Relaxed structures from a DFT study of C on N's site next to P on Si's site in Si3N4 (P63/m)

They can include metastable forms and reference structures, such as a clean host or a free molecule. Learned potentials proposed many of the starting structures, and made any amorphous part.

A periodic cell (CN95PSi71, charge -2), relaxed in DD-r2SCAN (24.8% exact exchange):
168
Lattice="0 -13.1054 0 11.3496 -6.5527 0 -3.7832 6.5527 11.5686" pbc="T T T"
N 8.58 -15.273 0.722
Si 5.371 -14.609 0.72
Si 9.98 -14.255 0.73
N 5.201 -12.895 0.71
N 1.359 -11.167 0.714
N 8.933 -11.152 0.726
Si -0.208 -10.448 0.721
Si 7.361 -10.448 0.721
N -0.004 -8.742 0.71
N 4.791 -8.722 0.722
N 7.565 -8.738 0.72
Si 1.587 -8.066 0.735
Si 9.15 -8.068 0.73
Si 6.186 -7.708 0.728
N 8.955 -6.351 0.716
N 5.145 -4.59 0.721
Si 3.568 -3.872 0.727
N 1.008 -2.152 0.726
N 3.792 -2.167 0.709
Si 2.407 -1.146 0.723
N 1.428 -6.346 0.756
N 2.376 -8.661 2.135
N 0.002 -4.365 2.141
N 10.33 -17.514 2.158
Si 7.776 -15.765 2.171
N 6.2 -15.059 2.167
N 2.392 -13.307 2.163
N 9.954 -13.317 2.17
Si 5.17 -11.959 2.161
Si 2.2 -11.594 2.165
Si 9.78 -11.593 2.186
N 3.792 -10.945 2.17
N 6.544 -10.925 2.161
Si 3.982 -9.237 2.165
N 9.978 -8.504 2.174
N 6.153 -6.759 2.17
Si 8.924 -5.404 2.162
Si 5.972 -5.04 2.17
N 7.556 -4.365 2.154
N 2.763 -4.299 2.164
Si 0.212 -2.669 2.189
Si 1.406 -5.398 2.267
N 8.58 -15.28 3.612
Si 5.376 -14.603 3.616
Si 9.99 -14.253 3.627
N 5.217 -12.892 3.611
N 1.354 -11.178 3.611
N 8.904 -11.181 3.605
Si -0.224 -10.474 3.613
Si 7.367 -10.449 3.612
N -0.026 -8.782 3.602
N 4.773 -8.717 3.617
N 7.558 -8.735 3.61
Si 1.579 -8.138 3.609
Si 9.146 -8.049 3.625
Si 6.178 -7.707 3.621
N 8.932 -6.334 3.606
N 5.151 -4.575 3.608
Si 3.573 -3.839 3.61
N 1.005 -2.134 3.616
N 3.792 -2.143 3.621
Si 2.391 -1.138 3.618
C 1.621 -6.392 3.694
Si 5.173 -11.953 5.057
Si 2.199 -11.588 5.063
N 3.793 -10.941 5.062
N 6.545 -10.92 5.059
Si 3.977 -9.23 5.069
N 2.346 -8.702 5.089
N -1.445 -6.773 5.063
N 6.184 -6.756 5.063
P 2.603 -6.045 5.072
Si 8.918 -5.411 5.067
Si -1.526 -5.021 5.061
Si 5.965 -5.041 5.063
N 7.553 -4.366 5.061
N -0.091 -4.296 5.079
N 2.81 -4.319 5.073
Si 0.186 -2.713 5.063
Si 7.777 -2.661 5.06
N 6.204 -1.951 5.062
N -1.362 -1.851 5.062
N 2.391 -0.195 5.065
N -1.023 2.138 5.066
N 8.575 -15.283 6.513
N 5.213 -12.891 6.507
N 1.353 -11.169 6.515
N 8.899 -11.186 6.518
Si -0.222 -10.46 6.511
Si 7.364 -10.449 6.507
N -0.025 -8.756 6.525
N 4.788 -8.724 6.512
N 7.562 -8.736 6.513
Si 1.57 -8.128 6.528
Si 9.149 -8.051 6.502
Si -1.382 -7.696 6.495
Si 6.185 -7.705 6.506
N 1.558 -6.414 6.519
N 8.935 -6.335 6.529
N 5.172 -4.561 6.523
Si 3.597 -3.839 6.514
N 1.01 -2.139 6.511
N 3.794 -2.144 6.518
Si 5.38 -1.497 6.509
Si 2.393 -1.14 6.507
Si 1.398 -5.412 7.881
Si -1.577 -5.044 7.934
N 2.779 -4.36 7.944
Si 0.212 -2.675 7.931
Si 5.164 -11.956 7.953
N 3.784 -10.937 7.954
N 6.541 -10.926 7.96
Si 3.991 -9.23 7.958
N 2.396 -8.599 7.981
N -1.394 -6.765 7.952
N 6.155 -6.758 7.956
Si 5.984 -5.039 7.96
N 0.01 -4.384 7.965
N 7.564 -4.366 7.974
Si 7.777 -2.662 7.959
N -1.37 -1.962 7.952
N 6.202 -1.954 7.959
N 2.388 -0.203 7.964
Si -2.418 1.15 7.974
Si 2.195 1.508 7.958
N -1.018 2.156 7.965
Si 7.361 -10.445 9.396
N 0.002 -8.739 9.407
N 4.796 -8.722 9.401
N 7.567 -8.737 9.399
Si 1.587 -8.064 9.399
Si -1.37 -7.703 9.395
Si 6.192 -7.704 9.401
N 1.422 -6.346 9.376
N -2.415 -4.599 9.394
N 5.152 -4.592 9.407
Si 3.572 -3.892 9.395
N 1.008 -2.168 9.396
N 3.784 -2.182 9.405
Si -2.196 -1.512 9.398
Si 5.367 -1.513 9.404
Si 2.402 -1.155 9.4
N -2.383 0.204 9.418
N 5.189 0.203 9.399
N 1.361 1.948 9.406
Si -0.212 2.66 9.406
N -2.77 4.389 9.405
Si 5.156 -11.957 10.843
N 3.78 -10.924 10.841
N 6.551 -10.943 10.842
Si 3.992 -9.215 10.847
N 2.418 -8.513 10.849
N -1.396 -6.759 10.84
N 6.162 -6.76 10.847
Si 1.378 -5.405 10.822
Si -1.584 -5.045 10.838
N -0.001 -4.372 10.848
N 2.77 -4.383 10.841
N 7.569 -4.372 10.847
Si 0.203 -2.663 10.841
N -1.372 -1.964 10.843
N 6.198 -1.963 10.849
N 2.377 -0.21 10.849
Si 2.194 1.507 10.849
Si 5.986 -5.041 10.854
Si 7.78 -2.665 10.855
Si -2.404 1.14 10.882
N -1.017 2.174 10.851

A periodic cell (CN95PSi71, charge +1, net moment 1 μB), relaxed in r2SCAN:
168
Lattice="0 -13.173 0 11.4081 -6.5865 0 -3.8027 6.5865 11.6245" pbc="T T T"
N 8.625 -15.352 0.726
Si 5.391 -14.696 0.726
Si 10.03 -14.336 0.718
N 5.204 -12.972 0.725
N 1.377 -11.203 0.725
N 8.99 -11.195 0.732
Si -0.204 -10.499 0.718
Si 7.396 -10.515 0.739
N 0.002 -8.786 0.71
N 4.817 -8.765 0.724
Si 1.591 -8.106 0.718
Si 9.185 -8.092 0.739
Si 6.204 -7.733 0.735
N 1.409 -6.38 0.724
N 9.016 -6.377 0.729
N 5.18 -4.598 0.723
Si 3.59 -3.908 0.724
N 1.005 -2.163 0.737
N 3.796 -2.193 0.729
Si 2.421 -1.147 0.728
N 7.6 -8.781 0.812
N 10.396 -17.583 2.178
Si 7.819 -15.839 2.181
N 6.231 -15.147 2.18
N 2.395 -13.374 2.181
N 10.015 -13.392 2.171
Si 5.172 -12.03 2.18
Si 2.21 -11.651 2.179
Si 9.828 -11.677 2.175
N 3.802 -10.978 2.18
N 6.591 -11.031 2.181
Si 4.001 -9.263 2.175
N 2.421 -8.557 2.172
N 10.047 -8.502 2.246
N 6.164 -6.765 2.173
Si 1.386 -5.434 2.177
Si 8.996 -5.412 2.16
Si 6.008 -5.042 2.177
N 0 -4.385 2.18
N 2.782 -4.406 2.18
N 7.613 -4.392 2.194
Si 0.244 -2.683 2.193
N 8.625 -15.343 3.635
Si 5.398 -14.698 3.636
Si 10.033 -14.332 3.632
N 5.201 -12.976 3.634
N 8.999 -11.264 3.632
N 1.376 -11.203 3.633
Si 7.416 -10.584 3.633
Si -0.202 -10.495 3.631
N 0.003 -8.783 3.629
C 7.659 -8.755 3.633
N 4.794 -8.75 3.631
Si 1.592 -8.104 3.63
P 9.251 -8.05 3.632
Si 6.155 -7.69 3.632
N 1.408 -6.378 3.632
N 9.075 -6.398 3.632
N 5.179 -4.596 3.633
Si 3.589 -3.906 3.634
N 1.041 -2.175 3.633
N 3.806 -2.194 3.636
Si 2.441 -1.143 3.634
N -1.361 -1.915 5.02
Si 5.173 -12.031 5.087
Si 2.211 -11.651 5.087
N 3.803 -10.978 5.085
N 6.591 -11.032 5.085
Si 4.002 -9.263 5.086
N 2.421 -8.557 5.086
N -1.394 -6.805 5.093
N 6.164 -6.765 5.091
Si 1.386 -5.433 5.088
Si 8.996 -5.412 5.103
Si -1.58 -5.09 5.09
Si 6.008 -5.042 5.089
N 0 -4.385 5.084
N 2.782 -4.406 5.089
N 7.613 -4.392 5.074
Si 0.244 -2.683 5.073
Si 7.819 -2.667 5.088
N 6.23 -1.975 5.093
N 2.396 -0.202 5.087
N -1.012 2.176 5.085
N 8.623 -15.351 6.545
N 5.205 -12.973 6.543
N 1.376 -11.206 6.541
N 8.991 -11.193 6.532
Si -0.204 -10.498 6.544
Si 7.396 -10.515 6.526
N 0.002 -8.785 6.543
N 4.819 -8.767 6.536
N 7.6 -8.781 6.454
Si 1.591 -8.105 6.541
Si 9.185 -8.092 6.526
Si -1.378 -7.749 6.547
Si 6.204 -7.734 6.528
N 1.409 -6.379 6.54
N 9.015 -6.378 6.534
N 5.18 -4.598 6.544
Si 3.59 -3.908 6.545
N 1.006 -2.162 6.53
N 3.796 -2.193 6.547
Si 5.391 -1.524 6.547
Si 2.422 -1.147 6.541
Si 5.184 -12.019 7.99
N 3.804 -10.979 7.994
N 6.59 -10.996 7.982
Si 4.01 -9.262 7.993
N 2.427 -8.556 7.992
N -1.412 -6.792 7.994
N 6.198 -6.794 7.983
Si 1.383 -5.431 7.995
Si -1.589 -5.068 7.992
Si 6.013 -5.065 7.993
N 0.001 -4.39 7.988
N 2.783 -4.406 7.997
N 7.606 -4.392 7.99
Si 0.207 -2.676 7.985
Si 7.813 -2.673 7.998
N -1.384 -1.973 7.963
N 6.225 -1.974 8.004
N 2.394 -0.206 7.996
Si -2.42 1.161 7.997
Si 2.212 1.519 7.995
N -1.017 2.174 7.992
Si 7.397 -10.5 9.437
N -0.002 -8.781 9.446
N 4.82 -8.763 9.444
N 7.604 -8.782 9.414
Si 1.591 -8.105 9.446
Si -1.384 -7.741 9.448
Si 6.22 -7.742 9.439
N 1.411 -6.379 9.447
N -2.425 -4.613 9.442
N 5.178 -4.618 9.447
N 1.011 -2.171 9.438
Si -2.213 -1.52 9.433
Si 2.416 -1.155 9.448
N -2.392 0.204 9.441
N 5.217 0.205 9.447
N 1.375 1.969 9.446
Si -0.209 2.676 9.446
Si 3.593 -3.914 9.451
N 3.8 -2.195 9.475
Si 5.392 -1.52 9.457
N -2.792 4.414 9.454
Si 5.186 -12.012 10.89
N 3.804 -10.978 10.903
N 6.59 -10.998 10.893
Si 4.01 -9.259 10.897
N 2.426 -8.558 10.898
N -1.413 -6.791 10.899
N 6.197 -6.794 10.893
Si 1.38 -5.432 10.901
Si -1.591 -5.066 10.896
Si 6.016 -5.07 10.897
N 0.001 -4.391 10.896
N 2.786 -4.407 10.908
N 7.606 -4.392 10.899
Si 0.206 -2.676 10.892
Si 7.813 -2.677 10.905
N -1.378 -1.97 10.886
N 6.22 -1.975 10.926
N 2.396 -0.207 10.905
Si -2.419 1.154 10.896
Si 2.211 1.522 10.899
N -1.02 2.178 10.898

A periodic cell (CN95PSi71), relaxed in r2SCAN:
168
Lattice="0 -13.173 0 11.4081 -6.5865 0 -3.8027 6.5865 11.6245" pbc="T T T"
N 8.621 -15.356 0.724
Si 5.399 -14.692 0.724
Si 10.015 -14.33 0.725
N 5.215 -12.97 0.725
N 1.372 -11.204 0.726
N 8.997 -11.196 0.731
Si -0.211 -10.494 0.728
Si 7.402 -10.502 0.731
N -0.001 -8.77 0.725
N 4.828 -8.767 0.729
N 7.61 -8.786 0.731
Si 1.595 -8.109 0.748
Si 9.2 -8.11 0.727
Si 6.227 -7.745 0.729
N 9.013 -6.386 0.726
N 5.157 -4.624 0.73
Si 3.584 -3.899 0.708
N 1.023 -2.167 0.719
N 3.803 -2.192 0.724
Si 2.425 -1.146 0.722
N 1.43 -6.336 0.765
N 0.052 -4.41 2.142
N 10.384 -17.593 2.174
Si 7.816 -15.85 2.182
N 6.228 -15.149 2.177
N 2.395 -13.379 2.178
N 9.979 -13.386 2.174
Si 5.192 -12.028 2.182
Si 2.213 -11.653 2.179
Si 9.828 -11.67 2.178
N 3.812 -10.993 2.181
N 6.597 -11.009 2.181
Si 4.019 -9.278 2.177
N 2.424 -8.623 2.163
N 10.041 -8.576 2.18
N 6.196 -6.795 2.181
P 1.39 -5.438 2.194
Si 8.979 -5.435 2.177
Si 6.003 -5.072 2.18
N 2.719 -4.39 2.154
N 7.595 -4.394 2.179
Si 0.228 -2.664 2.174
N 8.626 -15.351 3.632
Si 5.391 -14.702 3.631
Si 10.046 -14.335 3.634
N 5.216 -12.978 3.634
N 1.372 -11.22 3.632
N 9.004 -11.192 3.626
Si -0.217 -10.52 3.633
Si 7.407 -10.503 3.631
N -0.007 -8.817 3.632
N 4.82 -8.77 3.632
N 7.607 -8.785 3.631
Si 1.592 -8.128 3.619
Si 9.198 -8.108 3.633
Si 6.22 -7.748 3.633
C 1.408 -6.365 3.572
N 9.009 -6.385 3.629
N 5.149 -4.63 3.626
Si 3.566 -3.918 3.645
N 1.017 -2.175 3.634
N 3.796 -2.205 3.617
Si 2.422 -1.154 3.632
Si 5.19 -12.022 5.083
Si 2.213 -11.655 5.086
N 3.808 -10.986 5.085
N 6.597 -11.005 5.081
Si 4.007 -9.267 5.086
N 2.417 -8.593 5.09
N -1.421 -6.792 5.086
N 6.191 -6.794 5.084
Si 1.374 -5.419 5.082
Si 8.976 -5.437 5.086
Si -1.585 -5.066 5.09
Si 5.999 -5.07 5.083
N -0.012 -4.367 5.109
N 2.77 -4.371 5.107
N 7.594 -4.395 5.079
Si 0.205 -2.664 5.095
Si 7.814 -2.677 5.081
N -1.377 -1.954 5.09
N 6.225 -1.977 5.085
N 2.399 -0.208 5.086
N -1.024 2.159 5.088
N 8.621 -15.352 6.537
N 5.219 -12.964 6.54
N 1.372 -11.209 6.538
N 8.978 -11.201 6.54
Si -0.212 -10.5 6.533
Si 7.395 -10.5 6.538
N -0.005 -8.782 6.538
N 4.82 -8.765 6.538
N 7.602 -8.782 6.539
Si 1.589 -8.101 6.53
Si 9.192 -8.103 6.543
Si -1.385 -7.741 6.536
Si 6.219 -7.743 6.538
N 1.412 -6.375 6.546
N 9.001 -6.38 6.545
N 5.171 -4.616 6.539
Si 3.59 -3.898 6.548
N 1.015 -2.161 6.546
N 3.807 -2.184 6.548
Si 5.397 -1.515 6.54
Si 2.422 -1.15 6.543
Si 5.183 -12.014 7.991
N 3.801 -10.975 7.993
N 6.585 -10.994 7.992
Si 4.008 -9.258 7.99
N 2.424 -8.554 7.99
N -1.414 -6.789 7.99
N 6.192 -6.792 7.991
Si 1.383 -5.428 7.993
Si -1.591 -5.063 7.991
Si 6.01 -5.066 7.99
N 0 -4.386 7.999
N 2.782 -4.401 8
N 7.601 -4.389 7.994
Si 0.208 -2.67 7.996
Si 7.814 -2.672 7.99
N -1.378 -1.963 7.998
N 6.231 -1.967 7.993
N 2.397 -0.202 7.997
Si -2.426 1.159 7.993
Si 2.21 1.521 7.992
N -1.021 2.175 7.989
Si 7.393 -10.496 9.445
N 0 -8.777 9.443
N 4.818 -8.762 9.445
N 7.604 -8.778 9.447
Si 1.592 -8.1 9.441
Si -1.381 -7.737 9.44
Si 6.22 -7.741 9.444
N 1.409 -6.375 9.449
N -2.428 -4.61 9.446
N 5.177 -4.614 9.446
Si 3.592 -3.909 9.45
N 1.015 -2.169 9.449
Si 5.393 -1.515 9.444
Si 2.42 -1.153 9.448
N 5.212 0.209 9.445
N 1.371 1.97 9.446
Si -0.208 2.681 9.433
N -2.783 4.414 9.442
N 3.802 -2.192 9.452
Si -2.215 -1.513 9.45
N -2.4 0.213 9.456
Si 5.183 -12.018 10.899
N 3.796 -10.981 10.902
N 6.583 -10.992 10.899
Si 4.009 -9.265 10.895
N 2.425 -8.56 10.895
N -1.406 -6.787 10.894
N 6.198 -6.789 10.898
Si 1.381 -5.426 10.9
Si -1.593 -5.062 10.898
Si 6.014 -5.065 10.895
N -0.002 -4.383 10.902
N 2.79 -4.413 10.904
N 7.604 -4.382 10.9
Si 0.208 -2.665 10.903
Si 7.815 -2.664 10.893
N 6.231 -1.966 10.896
N -1.374 -1.94 10.909
N 2.392 -0.206 10.903
Si -2.422 1.179 10.893
Si 2.204 1.517 10.9
N -1.021 2.187 10.887

A periodic cell (CN95PSi71, charge -2), relaxed in r2SCAN:
168
Lattice="0 -13.173 0 11.4081 -6.5865 0 -3.8027 6.5865 11.6245" pbc="T T T"
N 8.625 -15.351 0.726
Si 5.399 -14.684 0.724
Si 10.032 -14.328 0.733
N 5.229 -12.962 0.715
N 1.366 -11.225 0.717
N 8.979 -11.21 0.73
Si -0.209 -10.502 0.724
Si 7.398 -10.501 0.725
N -0.003 -8.787 0.714
N 4.816 -8.766 0.726
N 7.604 -8.783 0.724
Si 1.595 -8.107 0.738
Si 9.197 -8.11 0.734
Si 6.218 -7.747 0.731
N 9.002 -6.384 0.72
N 5.171 -4.614 0.724
Si 3.587 -3.892 0.729
N 1.013 -2.162 0.729
N 3.811 -2.178 0.712
Si 2.419 -1.152 0.726
N 1.437 -6.379 0.758
N 2.389 -8.705 2.146
N 10.384 -17.605 2.168
Si 7.817 -15.846 2.182
N 6.234 -15.136 2.178
N 2.404 -13.375 2.173
N 10.005 -13.385 2.181
Si 5.197 -12.02 2.172
Si 2.211 -11.654 2.175
Si 9.829 -11.652 2.197
N 3.811 -11.001 2.182
N 6.577 -10.981 2.171
Si 4.003 -9.284 2.175
N 10.029 -8.548 2.185
N 6.184 -6.793 2.181
Si 8.971 -5.431 2.173
Si 6.004 -5.066 2.179
N 0.002 -4.387 2.152
N 7.595 -4.388 2.164
N 2.777 -4.321 2.173
Si 0.213 -2.682 2.199
Si 1.414 -5.426 2.276
N 8.624 -15.358 3.63
Si 5.405 -14.677 3.634
Si 10.041 -14.326 3.645
N 5.245 -12.958 3.629
N 1.361 -11.235 3.629
N 8.949 -11.239 3.622
Si -0.225 -10.527 3.631
Si 7.404 -10.503 3.63
N -0.025 -8.827 3.62
N 4.796 -8.76 3.635
N 7.597 -8.78 3.628
Si 1.587 -8.179 3.627
Si 9.193 -8.091 3.643
Si 6.209 -7.746 3.638
N 8.978 -6.367 3.623
N 5.178 -4.598 3.625
Si 3.593 -3.857 3.626
N 3.812 -2.153 3.637
N 1.01 -2.145 3.634
Si 2.403 -1.144 3.635
C 1.632 -6.425 3.708
Si 5.2 -12.014 5.082
Si 2.21 -11.649 5.087
N 3.812 -10.998 5.087
N 6.579 -10.976 5.084
Si 3.997 -9.277 5.094
N 2.359 -8.745 5.115
N -1.45 -6.806 5.087
N 6.214 -6.79 5.088
P 2.624 -6.079 5.088
Si 8.964 -5.439 5.091
Si 5.996 -5.067 5.087
Si -1.533 -5.046 5.085
N 7.592 -4.388 5.086
N -0.088 -4.321 5.102
N 2.823 -4.337 5.094
Si 0.187 -2.729 5.087
Si 7.818 -2.675 5.085
N 6.236 -1.961 5.087
N -1.369 -1.86 5.086
N 2.403 -0.196 5.089
N -1.028 2.148 5.09
N 8.62 -15.36 6.545
N 5.24 -12.958 6.538
N 1.36 -11.228 6.547
N 8.944 -11.244 6.55
Si -0.223 -10.516 6.542
Si 7.402 -10.503 6.539
N 4.812 -8.768 6.544
N 7.601 -8.781 6.545
Si 9.196 -8.093 6.532
Si -1.388 -7.736 6.526
Si 6.217 -7.745 6.537
Si 3.614 -3.86 6.544
N 1.015 -2.15 6.541
N 3.813 -2.156 6.549
Si 5.407 -1.505 6.54
Si 2.405 -1.147 6.539
N -0.026 -8.803 6.556
Si 1.577 -8.169 6.562
N 1.557 -6.451 6.557
N 8.981 -6.368 6.56
N 5.197 -4.586 6.554
Si 1.404 -5.443 7.921
Si 5.191 -12.019 7.992
N 3.804 -10.994 7.993
N 6.574 -10.983 7.998
Si 4.011 -9.278 7.997
N 2.408 -8.646 8.022
N -1.402 -6.8 7.991
N 6.187 -6.792 7.994
Si -1.586 -5.07 7.973
Si 6.014 -5.065 7.998
N 0.01 -4.407 8.003
N 2.792 -4.384 7.981
N 7.603 -4.388 8.013
Si 0.213 -2.689 7.969
Si 7.817 -2.675 7.997
N -1.377 -1.972 7.989
N 6.235 -1.964 7.997
N 2.4 -0.204 8.002
Si -2.431 1.155 8.012
Si 2.207 1.515 7.997
N -1.023 2.166 8.003
Si 7.399 -10.499 9.442
N 4.821 -8.766 9.448
N 7.606 -8.782 9.445
Si 1.595 -8.106 9.445
Si -1.377 -7.743 9.441
Si 6.224 -7.743 9.447
N 1.431 -6.379 9.425
N -2.428 -4.623 9.439
Si 3.59 -3.912 9.439
N 1.014 -2.179 9.441
Si -2.207 -1.52 9.443
Si 5.394 -1.522 9.45
Si 2.415 -1.161 9.445
N 5.217 0.203 9.445
N 0.002 -8.785 9.452
N 5.178 -4.616 9.452
N 3.804 -2.194 9.451
N -2.396 0.205 9.463
N 1.367 1.958 9.451
Si -0.214 2.673 9.451
N -2.784 4.412 9.45
Si 5.183 -12.019 10.895
N 3.799 -10.98 10.893
N 6.585 -10.999 10.895
Si 4.013 -9.262 10.9
N 2.431 -8.557 10.902
N -1.403 -6.793 10.892
N 6.194 -6.794 10.899
Si 1.385 -5.433 10.876
Si -1.592 -5.071 10.89
Si 6.016 -5.067 10.907
N -0.001 -4.395 10.901
N 2.784 -4.406 10.893
N 7.608 -4.395 10.899
Si 0.205 -2.677 10.893
Si 7.82 -2.678 10.908
N -1.378 -1.974 10.895
N 6.231 -1.973 10.901
N 2.389 -0.21 10.902
Si -2.416 1.146 10.934
Si 2.205 1.515 10.901
N -1.022 2.184 10.903
